Relaxed structures from a DFT study of CH3N(CH)CHCHNCH3 adsorbed on Co/Si-terminated CoSi(100)

They can include metastable forms and reference structures, such as a clean host or a free molecule. Learned potentials proposed many of the starting structures, and made any amorphous part.

A slab (C5Co48H9N2Si48), relaxed in rev-vdW-DF2 with the first 48 atoms held:
112
Lattice="12.4992 0 0 -3.1248 9.3744 0 0 0 25" pbc="T T F"
Co 0 2.219 6
Co 6.25 2.219 6
Co 3.125 5.344 6
Co 9.374 5.344 6
Co 0 8.469 6
Co 6.25 8.469 6
Si 0.983 0 6.055
Si 7.232 0 6.055
Si 4.107 3.125 6.055
Si 10.357 3.125 6.055
Si 0.983 6.25 6.055
Si 7.232 6.25 6.055
Si 4.687 0.58 6.874
Si 10.937 0.58 6.874
Co 2.468 1.562 6.929
Co 8.718 1.562 6.929
Si 1.562 3.704 6.874
Si 7.812 3.704 6.874
Co -0.657 4.687 6.929
Co 5.593 4.687 6.929
Si -1.562 6.829 6.874
Si 4.687 6.829 6.874
Co 2.468 7.812 6.929
Co 8.718 7.812 6.929
Co 4.687 2.468 8.21
Co 10.937 2.468 8.21
Co 1.562 5.593 8.21
Co 7.812 5.593 8.21
Co -1.562 8.718 8.21
Co 4.687 8.718 8.21
Si 0.58 1.562 8.264
Si 6.829 1.562 8.264
Si 3.704 4.687 8.264
Si 9.954 4.687 8.264
Si 0.58 7.812 8.264
Si 6.829 7.812 8.264
Co 5.344 0 9.139
Co 11.594 0 9.139
Si 3.125 0.983 9.084
Si 9.374 0.983 9.084
Co 2.219 3.125 9.139
Co 8.469 3.125 9.139
Si 0 4.107 9.084
Si 6.25 4.107 9.084
Co -0.906 6.25 9.139
Co 5.344 6.25 9.139
Si 3.125 7.232 9.084
Si 9.374 7.232 9.084
Co 0.013 2.232 10.426
Co 6.269 2.216 10.42
Co 3.133 5.335 10.425
Co 9.389 5.342 10.421
Co 0.015 8.483 10.423
Co 6.258 8.463 10.426
Si 0.986 0.008 10.489
Si 4.111 3.123 10.484
Si 10.36 3.128 10.497
Si 0.977 6.244 10.496
Si 7.233 6.243 10.494
Si 4.108 9.369 10.496
Si 4.708 0.559 11.301
Si 10.94 0.57 11.302
Co 8.737 1.535 11.311
Co 2.474 1.558 11.349
Si 1.575 3.68 11.333
Si 7.824 3.694 11.304
Co -0.653 4.674 11.349
Co 5.619 4.656 11.306
Si -1.543 6.828 11.303
Si 4.688 6.81 11.304
Co 2.478 7.772 11.31
Co 8.725 7.794 11.295
Co 4.752 2.475 12.584
Co 10.993 2.479 12.607
Co 1.577 5.57 12.602
Co 7.873 5.618 12.622
Co -1.526 8.738 12.6
Co 4.726 8.724 12.611
Si 3.717 4.644 12.803
Si 6.846 7.79 12.842
Si 6.869 1.538 12.854
Si 0.608 1.554 12.851
Si 9.996 4.659 12.854
Si 0.605 7.77 12.871
Co 8.468 3.073 13.409
Co 5.321 6.178 13.411
Si 9.451 7.211 13.422
Co 2.223 9.304 13.402
Co 8.459 9.322 13.415
Si 3.249 0.896 13.46
Si 9.47 0.944 13.472
Co 2.281 2.993 13.547
Si 6.354 4.064 13.466
Co -0.901 6.164 13.511
Si 3.201 7.165 13.475
Si 0.081 4.059 13.602
C -1.058 6.048 15.347
N 2.305 3.333 15.448
C -0.077 3.846 15.553
H -0.667 2.925 15.736
H 4.311 3.909 15.67
H -1.527 6.851 15.946
H 3.976 2.219 16.079
C 1.281 3.711 16.141
N -0.774 5.004 16.128
C 3.584 3.242 16.158
H 3.474 3.525 17.218
H 1.438 3.974 17.199
C -1.223 4.894 17.515
H 10.544 4.075 17.602
H -1.697 5.835 17.818
H -0.382 4.682 18.192

A slab (C5Co48H9N2Si48), relaxed in rev-vdW-DF2 with the first 48 atoms held:
112
Lattice="12.4992 0 0 -3.1248 9.3744 0 0 0 25" pbc="T T F"
Co 0 2.219 6
Co 6.25 2.219 6
Co 3.125 5.344 6
Co 9.374 5.344 6
Co 0 8.469 6
Co 6.25 8.469 6
Si 0.983 0 6.055
Si 7.232 0 6.055
Si 4.107 3.125 6.055
Si 10.357 3.125 6.055
Si 0.983 6.25 6.055
Si 7.232 6.25 6.055
Si 4.687 0.58 6.874
Si 10.937 0.58 6.874
Co 2.468 1.562 6.929
Co 8.718 1.562 6.929
Si 1.562 3.704 6.874
Si 7.812 3.704 6.874
Co -0.657 4.687 6.929
Co 5.593 4.687 6.929
Si -1.562 6.829 6.874
Si 4.687 6.829 6.874
Co 2.468 7.812 6.929
Co 8.718 7.812 6.929
Co 4.687 2.468 8.21
Co 10.937 2.468 8.21
Co 1.562 5.593 8.21
Co 7.812 5.593 8.21
Co -1.562 8.718 8.21
Co 4.687 8.718 8.21
Si 0.58 1.562 8.264
Si 6.829 1.562 8.264
Si 3.704 4.687 8.264
Si 9.954 4.687 8.264
Si 0.58 7.812 8.264
Si 6.829 7.812 8.264
Co 5.344 0 9.139
Co 11.594 0 9.139
Si 3.125 0.983 9.084
Si 9.374 0.983 9.084
Co 2.219 3.125 9.139
Co 8.469 3.125 9.139
Si 0 4.107 9.084
Si 6.25 4.107 9.084
Co -0.906 6.25 9.139
Co 5.344 6.25 9.139
Si 3.125 7.232 9.084
Si 9.374 7.232 9.084
Co 0.009 2.215 10.425
Co 6.261 2.225 10.426
Co 9.39 5.341 10.425
Co 3.138 5.359 10.422
Co 0.014 8.464 10.426
Co 6.265 8.465 10.418
Si 4.108 3.131 10.48
Si 10.359 3.12 10.495
Si 0.986 6.256 10.502
Si 7.234 6.253 10.491
Si -2.143 9.367 10.494
Si 4.107 9.362 10.49
Si 4.701 0.568 11.322
Si 10.941 0.561 11.307
Co 2.475 1.541 11.296
Co 8.736 1.521 11.304
Si 1.565 3.696 11.299
Si 7.831 3.686 11.297
Co -0.638 4.661 11.314
Co 5.598 4.685 11.329
Si -1.554 6.818 11.308
Si 4.709 6.815 11.31
Co 8.736 7.782 11.314
Co 2.475 7.8 11.372
Co 4.719 2.505 12.587
Co 10.975 2.479 12.615
Co 1.619 5.598 12.611
Co 7.866 5.596 12.595
Co -1.508 8.739 12.617
Co 4.719 8.691 12.596
Si 0.604 1.548 12.849
Si 6.847 1.515 12.792
Si 3.733 4.681 12.848
Si 9.982 4.657 12.849
Si 0.613 7.785 12.849
Si 6.857 7.771 12.879
Si 3.201 0.965 13.428
Co 8.455 3.044 13.404
Co 2.212 3.076 13.408
Si 6.36 4.024 13.442
Co -0.914 6.194 13.417
Co 8.458 9.315 13.409
Si 9.457 0.911 13.471
Si 0.097 4.067 13.473
Co 5.399 6.12 13.53
Si 9.468 7.194 13.477
Co 2.215 9.32 13.518
Si 3.24 7.167 13.598
N 5.611 0.019 15.443
C 5.243 6.059 15.361
C 3.02 7.019 15.549
H 6.191 2.014 15.707
H 2.117 6.399 15.732
H 4.473 1.7 15.998
H 6.061 5.649 15.98
C 5.484 1.294 16.148
N 4.197 6.357 16.134
C 2.837 8.369 16.147
H 5.691 1.182 17.225
H 3.027 8.515 17.222
C 4.113 5.958 17.539
H 3.299 5.225 17.665
H 5.062 5.501 17.843
H 3.908 6.819 18.191

A slab (C5Co48H9N2Si48), relaxed in rev-vdW-DF2 with the first 48 atoms held:
112
Lattice="12.4992 0 0 -3.1248 9.3744 0 0 0 25" pbc="T T F"
Co 0 2.219 6
Co 6.25 2.219 6
Co 3.125 5.344 6
Co 9.374 5.344 6
Co 0 8.469 6
Co 6.25 8.469 6
Si 0.983 0 6.055
Si 7.232 0 6.055
Si 4.107 3.125 6.055
Si 10.357 3.125 6.055
Si 0.983 6.25 6.055
Si 7.232 6.25 6.055
Si 4.687 0.58 6.874
Si 10.937 0.58 6.874
Co 2.468 1.562 6.929
Co 8.718 1.562 6.929
Si 1.562 3.704 6.874
Si 7.812 3.704 6.874
Co -0.657 4.687 6.929
Co 5.593 4.687 6.929
Si -1.562 6.829 6.874
Si 4.687 6.829 6.874
Co 2.468 7.812 6.929
Co 8.718 7.812 6.929
Co 4.687 2.468 8.21
Co 10.937 2.468 8.21
Co 1.562 5.593 8.21
Co 7.812 5.593 8.21
Co -1.562 8.718 8.21
Co 4.687 8.718 8.21
Si 0.58 1.562 8.264
Si 6.829 1.562 8.264
Si 3.704 4.687 8.264
Si 9.954 4.687 8.264
Si 0.58 7.812 8.264
Si 6.829 7.812 8.264
Co 5.344 0 9.139
Co 11.594 0 9.139
Si 3.125 0.983 9.084
Si 9.374 0.983 9.084
Co 2.219 3.125 9.139
Co 8.469 3.125 9.139
Si 0 4.107 9.084
Si 6.25 4.107 9.084
Co -0.906 6.25 9.139
Co 5.344 6.25 9.139
Si 3.125 7.232 9.084
Si 9.374 7.232 9.084
Co 0.012 2.211 10.416
Co 6.273 2.237 10.424
Co 3.13 5.333 10.419
Co 9.365 5.333 10.441
Co 0.012 8.467 10.419
Co 6.254 8.467 10.431
Si 0.984 0.006 10.486
Si 7.233 0.008 10.489
Si 4.118 3.124 10.488
Si 10.357 3.122 10.492
Si 0.981 6.25 10.486
Si 7.223 6.234 10.531
Si 4.693 0.562 11.301
Si 10.945 0.565 11.292
Co 2.49 1.543 11.306
Co 8.718 1.565 11.345
Si 1.552 3.688 11.295
Si 7.852 3.719 11.311
Co -0.642 4.658 11.296
Si -1.551 6.821 11.284
Si 4.686 6.823 11.308
Co 2.478 7.786 11.305
Co 8.727 7.768 11.308
Co 5.635 4.676 11.386
Co 4.74 2.465 12.601
Co 10.991 2.463 12.596
Co 1.589 5.617 12.602
Co 4.704 8.726 12.607
Co -1.5 8.752 12.592
Si 3.686 4.679 12.719
Si 10.01 4.644 12.832
Co 7.825 5.58 12.819
Si 0.608 7.798 12.848
Si 6.816 7.832 12.79
Si 0.617 1.546 12.868
Si 6.876 1.494 12.871
Co 2.209 3.085 13.4
Co -0.924 6.198 13.395
Si 9.512 7.207 13.411
Co 2.196 9.32 13.421
Co 8.457 9.309 13.383
Si 9.476 0.92 13.488
Si 3.213 0.956 13.472
Co 8.518 3.031 13.507
Si 6.335 3.882 13.488
Si 0.083 4.072 13.479
Co 5.306 6.198 13.51
Si 3.185 7.205 13.487
N 5.615 4.795 14.937
C 7.77 5.895 14.891
C 8.721 3.651 15.228
C 6.317 5.968 15.224
H 8.204 6.863 15.221
H 3.904 3.648 15.386
N 8.457 4.859 15.698
C 4.603 4.334 15.889
H 9.187 3.016 16
H 5.97 6.532 16.1
H 4.042 5.194 16.285
H 5.096 3.794 16.715
H 9.555 6.099 16.997
C 8.818 5.282 17.053
H 9.252 4.439 17.602
H 7.927 5.647 17.588

A slab (C5Co48H9N2Si48), relaxed in rev-vdW-DF2 with the first 48 atoms held:
112
Lattice="12.4992 0 0 -3.1248 9.3744 0 0 0 25" pbc="T T F"
Co 0 2.219 6
Co 6.25 2.219 6
Co 3.125 5.344 6
Co 9.374 5.344 6
Co 0 8.469 6
Co 6.25 8.469 6
Si 0.983 0 6.055
Si 7.232 0 6.055
Si 4.107 3.125 6.055
Si 10.357 3.125 6.055
Si 0.983 6.25 6.055
Si 7.232 6.25 6.055
Si 4.687 0.58 6.874
Si 10.937 0.58 6.874
Co 2.468 1.562 6.929
Co 8.718 1.562 6.929
Si 1.562 3.704 6.874
Si 7.812 3.704 6.874
Co -0.657 4.687 6.929
Co 5.593 4.687 6.929
Si -1.562 6.829 6.874
Si 4.687 6.829 6.874
Co 2.468 7.812 6.929
Co 8.718 7.812 6.929
Co 4.687 2.468 8.21
Co 10.937 2.468 8.21
Co 1.562 5.593 8.21
Co 7.812 5.593 8.21
Co -1.562 8.718 8.21
Co 4.687 8.718 8.21
Si 0.58 1.562 8.264
Si 6.829 1.562 8.264
Si 3.704 4.687 8.264
Si 9.954 4.687 8.264
Si 0.58 7.812 8.264
Si 6.829 7.812 8.264
Co 5.344 0 9.139
Co 11.594 0 9.139
Si 3.125 0.983 9.084
Si 9.374 0.983 9.084
Co 2.219 3.125 9.139
Co 8.469 3.125 9.139
Si 0 4.107 9.084
Si 6.25 4.107 9.084
Co -0.906 6.25 9.139
Co 5.344 6.25 9.139
Si 3.125 7.232 9.084
Si 9.374 7.232 9.084
Co 0.01 2.213 10.418
Co 6.256 2.22 10.428
Co 9.389 5.337 10.414
Co 3.153 5.361 10.423
Co 0.01 8.462 10.421
Co 6.237 8.455 10.445
Si 4.109 3.136 10.486
Si 10.359 3.127 10.484
Si 7.234 6.248 10.487
Si 0.991 6.257 10.485
Si -2.14 9.372 10.486
Si 4.096 9.353 10.537
Si 4.678 0.574 11.314
Si 10.949 0.569 11.286
Co 2.477 1.541 11.301
Co 8.732 1.513 11.309
Si 1.565 3.685 11.294
Si 7.829 3.693 11.286
Co -0.641 4.666 11.3
Co 5.596 4.694 11.345
Si -1.564 6.814 11.298
Si 4.721 6.844 11.332
Co 8.738 7.782 11.295
Co 2.505 7.804 11.382
Co 4.709 2.491 12.604
Co 11.002 2.503 12.59
Co 1.598 5.576 12.575
Co 7.877 5.595 12.591
Co -1.525 8.741 12.602
Si 0.61 1.545 12.839
Si 6.828 1.589 12.766
Si 0.582 7.811 12.776
Si 6.883 7.768 12.806
Co 4.713 8.711 12.841
Si 3.743 4.63 12.856
Si 9.996 4.672 12.861
Si 9.527 0.966 13.418
Co 2.193 3.075 13.422
Co 8.466 3.061 13.383
Co -0.912 6.206 13.399
Co 8.459 9.319 13.396
Co 5.279 -0.001 13.509
Si 3.176 0.974 13.48
Si 6.362 4.044 13.458
Si 0.085 4.081 13.469
Co 5.385 6.15 13.524
Si 3.178 6.997 13.48
Si 9.464 7.196 13.478
C 2.381 7.938 14.883
C 4.563 8.98 14.898
H 8.092 0.586 15.225
N 5.533 6.751 15.35
N 3.109 9.073 15.264
H 1.541 7.65 15.523
C 5.206 7.935 15.756
H 7.124 5.561 16.022
C 6.112 5.843 16.347
H 6.272 1.47 16.382
H 5.503 4.929 16.389
C 5.881 0.447 16.476
H 4.787 0.489 16.558
H 5.373 8.177 16.819
H 6.155 6.31 17.344
H 3.181 9.345 17.376

A slab (C5Co48H9N2Si48), relaxed in rev-vdW-DF2 with the first 48 atoms held:
112
Lattice="12.4992 0 0 -3.1248 9.3744 0 0 0 25" pbc="T T F"
Co 0 2.219 6
Co 6.25 2.219 6
Co 3.125 5.344 6
Co 9.374 5.344 6
Co 0 8.469 6
Co 6.25 8.469 6
Si 0.983 0 6.055
Si 7.232 0 6.055
Si 4.107 3.125 6.055
Si 10.357 3.125 6.055
Si 0.983 6.25 6.055
Si 7.232 6.25 6.055
Si 4.687 0.58 6.874
Si 10.937 0.58 6.874
Co 2.468 1.562 6.929
Co 8.718 1.562 6.929
Si 1.562 3.704 6.874
Si 7.812 3.704 6.874
Co -0.657 4.687 6.929
Co 5.593 4.687 6.929
Si -1.562 6.829 6.874
Si 4.687 6.829 6.874
Co 2.468 7.812 6.929
Co 8.718 7.812 6.929
Co 4.687 2.468 8.21
Co 10.937 2.468 8.21
Co 1.562 5.593 8.21
Co 7.812 5.593 8.21
Co -1.562 8.718 8.21
Co 4.687 8.718 8.21
Si 0.58 1.562 8.264
Si 6.829 1.562 8.264
Si 3.704 4.687 8.264
Si 9.954 4.687 8.264
Si 0.58 7.812 8.264
Si 6.829 7.812 8.264
Co 5.344 0 9.139
Co 11.594 0 9.139
Si 3.125 0.983 9.084
Si 9.374 0.983 9.084
Co 2.219 3.125 9.139
Co 8.469 3.125 9.139
Si 0 4.107 9.084
Si 6.25 4.107 9.084
Co -0.906 6.25 9.139
Co 5.344 6.25 9.139
Si 3.125 7.232 9.084
Si 9.374 7.232 9.084
Co 0.024 2.221 10.417
Co 6.278 2.229 10.421
Co 3.138 5.341 10.427
Co 0.005 8.461 10.418
Co 6.255 8.471 10.42
Si 0.983 0.001 10.489
Si 7.235 0.011 10.472
Si 4.112 3.135 10.487
Si 10.365 3.13 10.485
Co 9.364 5.333 10.45
Si 0.983 6.245 10.49
Si 7.222 6.22 10.532
Si 4.686 0.557 11.293
Si 10.966 0.581 11.273
Co 2.485 1.542 11.304
Co 8.737 1.565 11.331
Si 1.575 3.697 11.305
Si 7.86 3.705 11.327
Co -0.639 4.658 11.306
Si -1.558 6.811 11.299
Si 4.682 6.823 11.31
Co 2.474 7.791 11.298
Co 8.722 7.759 11.325
Co 5.62 4.662 11.373
Co 4.723 2.447 12.571
Co 11.012 2.478 12.589
Co 1.608 5.622 12.608
Co -1.506 8.742 12.595
Co 4.697 8.771 12.584
Si 6.809 7.905 12.73
Si 6.861 1.498 12.815
Si 3.738 4.708 12.835
Co 7.819 5.586 12.799
Si 0.606 7.795 12.835
Si 0.636 1.555 12.867
Si 9.99 4.64 12.853
Co 2.232 3.09 13.406
Si 6.349 3.831 13.433
Co -0.91 6.187 13.402
Co 2.188 9.322 13.423
Co 8.483 9.321 13.364
Si 3.206 0.95 13.473
Si 9.509 0.915 13.457
Co 8.532 2.981 13.53
Si 0.106 4.071 13.475
Co 5.324 6.326 13.473
Si 3.191 7.228 13.467
Si 9.516 7.199 13.464
C 7.023 6.311 14.461
H 7.444 7.182 14.997
C 6.153 4.172 15.312
N 6.071 5.652 15.288
N 8.406 3.263 15.441
H 5.217 3.769 15.732
H 10.441 3.543 15.854
C 7.362 3.718 16.06
H 9.842 1.909 16.177
C 9.589 2.976 16.259
H 5.563 7.388 16.354
C 5.672 6.313 16.542
H 4.702 5.908 16.862
H 7.408 3.833 17.155
H 9.426 3.248 17.314
H 6.421 6.149 17.336
